Relaxed surfaces of InZnAsTe (Cc)

Miller indices refer to the conventional cell with roughly a = 8.6 Å, b = 8.6 Å, c = 7.5 Å, beta = 125.5°. A slab's termination, or an adsorbate's site, needn't be the most stable one. Unless it was free, the lattice is the bulk crystal's, which may come from another functional.

A (010) slab (6 As, 6 In, 6 Te and 6 Zn atoms), relaxed in r2SCAN+rVV10:
24
Lattice="7.4309 0 0 -2.4652 7.035 0 0 0 25.3839" pbc="T T F"
As -1.278 6.199 6.972
Te 3.642 2.584 7.158
Zn 3.246 0.079 7.78
In 6.08 3.788 7.908
In 0.104 0.064 9.171
Te 2.462 5.974 9.439
Zn 2.512 3.248 9.474
As 0.157 2.621 9.643
As 3.829 2.64 11.441
Zn 6.173 3.284 11.531
Te -1.252 5.999 11.631
In 3.845 0.07 11.853
In 2.612 3.588 13.531
Te -0.019 2.481 13.753
As 2.597 6.157 13.942
Zn 4.94 6.802 13.853
As -1.076 6.138 15.741
Te 3.694 2.457 15.945
Zn 1.28 6.766 15.91
In -1.128 3.582 16.213
In 7.313 0.271 17.476
Zn 2.014 3.597 17.603
Te 2.409 6.102 18.226
As -0.045 2.681 18.412

A (010) slab (6 As, 6 In, 6 Te and 6 Zn atoms), relaxed in r2SCAN+rVV10:
24
Lattice="7.4309 0 0 -2.4652 7.035 0 0 0 25.461" pbc="T T F"
As -0.018 2.83 7.054
Te 2.391 6 7.179
In 7.182 0.409 7.745
Zn 2.114 3.399 7.954
Zn 6.2 3.289 9.121
As 3.856 2.625 9.399
In 3.856 0.026 9.627
Te -1.24 5.958 9.617
Te 0.002 2.491 11.496
In 2.672 3.557 11.539
As 2.585 6.154 11.762
Zn 4.906 6.845 11.85
Zn 1.191 6.845 13.611
As -1.13 6.154 13.699
In -1.043 3.557 13.922
Te 3.717 2.491 13.965
In 0.141 0.026 15.834
Te 2.475 5.958 15.844
As 0.14 2.625 16.062
Zn 2.485 3.289 16.34
Zn 5.829 3.399 17.507
In 3.466 0.409 17.716
Te -1.324 6 18.282
As 3.697 2.83 18.407

A (221) slab (10 As, 10 In, 10 Te and 10 Zn atoms), relaxed in r2SCAN+rVV10 with the first 8 atoms held:
40
Lattice="6.0873 0 0 0.0353 17.2147 0 0 0 23.2514" pbc="T T F"
Te 5.387 1.709 11.528
Zn 0.826 8.232 11.463
Zn 1.019 3.785 11.606
Te 5.496 5.942 11.599
In 0.573 12.386 11.607
As 5.225 14.552 11.597
As 5.408 10.112 11.732
In 0.838 16.507 11.788
As 5.077 1.656 7.055
Te 5.354 5.982 7.1
Te 5.328 10.256 7.127
As 5.089 14.45 7.118
In 0.183 16.64 7.706
Zn 0.306 12.588 7.768
In 0.491 3.537 7.918
Zn 0.533 8.147 7.883
Zn 3.909 1.739 9.211
In 3.649 5.921 9.389
Te 2.367 12.509 9.403
Zn 4.177 14.578 9.364
Te 2.458 16.705 9.441
As 2.251 8.103 9.51
As 2.42 3.642 9.607
In 3.908 10.112 9.57
As 2.196 3.772 13.725
Te 2.375 8.146 13.684
Te 2.514 12.383 13.734
Zn 3.959 14.699 13.687
Zn 4.144 10.183 13.826
In 3.663 1.633 13.85
As 2.42 16.573 13.862
In 3.886 5.719 14.007
Zn 0.57 16.737 15.341
Zn 0.457 3.925 15.355
In 0.217 8.005 15.511
In 0.343 12.205 15.476
Te 5.37 1.658 16.107
As 5.029 10.176 16.131
Te 5.247 14.645 16.052
As 5.258 5.762 16.228

A (20-1) slab (6 As, 6 In, 6 Te and 6 Zn atoms), relaxed in r2SCAN+rVV10 with the first 8 atoms held:
24
Lattice="7.4414 0 0 -2.4644 7.0215 0 0 0 25.4356" pbc="T T F"
Zn 4.264 6.033 11.476
Te -0.655 6.971 11.535
As 4.417 3.629 11.737
In 1.959 2.79 11.807
Zn 5.655 2.76 13.628
Te 5.606 0.069 13.688
As 0.534 3.412 13.89
In 0.511 6.009 13.96
As -0.403 6.948 7.045
Te 4.384 3.44 7.157
Zn 2.16 2.167 7.795
In 4.768 6.179 7.914
Zn 0.644 6.317 9.14
Te 0.654 3.595 9.409
In 5.456 2.511 9.612
As 2.973 6.927 9.608
Te 4.232 3.468 15.813
Zn 1.664 2.586 15.879
As 1.892 0.156 16.034
In 4.423 6.284 16.162
Zn 0.987 6.153 17.521
In 5.886 2.237 17.707
Te 0.794 3.585 18.221
As 3.134 6.813 18.395

A (11-1) slab (6 As, 6 In, 6 Te and 6 Zn atoms), relaxed in r2SCAN+rVV10 with the first 10 atoms held:
24
Lattice="6.0873 0 0 -3.0309 6.7847 0 0 0 29.9156" pbc="T T F"
Zn -2.237 5.664 11.852
Te 2.327 0.956 12.617
In 0.538 3.04 13.401
Te 2.433 5.072 14.068
In 3.831 0.442 14.992
As -0.715 2.444 15.598
Zn 4.044 4.401 16.118
As -0.901 6.43 16.789
Zn 0.791 1.598 17.299
Te 2.324 3.674 18.064
Te -0.626 4.988 7.099
In 1.091 0.08 8.536
Te 2.585 2.424 8.459
In 0.834 4.433 9.407
As 2.254 6.504 10.23
Zn 4.038 1.787 10.589
As -0.844 3.749 11.337
In 0.532 5.741 18.816
Te 5.462 1.018 19.592
In 3.723 3.14 20.478
As -0.81 5.211 21.025
Zn 1.342 0.682 21.349
Zn 0.85 3.906 22.013
As 2.445 2.356 22.631
